Relaxed surfaces of MgBe2P2 (P-3m1)

Miller indices refer to the conventional cell with roughly a = 3.6 Å, c = 6.2 Å. A slab's termination, or an adsorbate's site, needn't be the most stable one. Unless it was free, the lattice is the bulk crystal's, which may come from another functional.

A (0001) slab with CO added as an adsorbate (Be12CMg6OP12), relaxed in r2SCAN+rVV10 with the first 21 atoms held:
32
Lattice="0 6.3032 0 -5.4588 3.1516 0 0 0 25.1388" pbc="T T F"
Be -1.82 1.051 6.229
Be -3.639 4.202 6.229
Be 0 4.202 6.229
P -3.639 2.101 6.421
P 0 2.101 6.421
P -1.82 5.253 6.421
Mg 0 0 8.218
Mg -1.82 3.152 8.218
Mg -3.639 6.303 8.218
P -1.82 1.051 9.878
P -3.639 4.202 9.878
P 0 4.202 9.878
Be -3.639 2.101 10.528
Be 0 2.101 10.528
Be -1.82 5.253 10.528
Be -1.82 1.051 12.11
Be -3.639 4.202 12.11
Be 0 4.202 12.11
P -3.639 2.101 12.761
P 0 2.101 12.761
P -1.82 5.253 12.761
Mg -1.791 3.137 14.42
Mg -5.457 3.184 14.419
Mg -3.666 6.288 14.419
P -3.62 4.194 16.19
P -1.833 7.346 16.192
P -5.456 7.375 16.189
Be -3.636 2.103 16.408
Be -1.817 5.254 16.408
Be -5.455 5.254 16.666
C -5.451 5.265 18.409
O -5.451 5.275 19.541
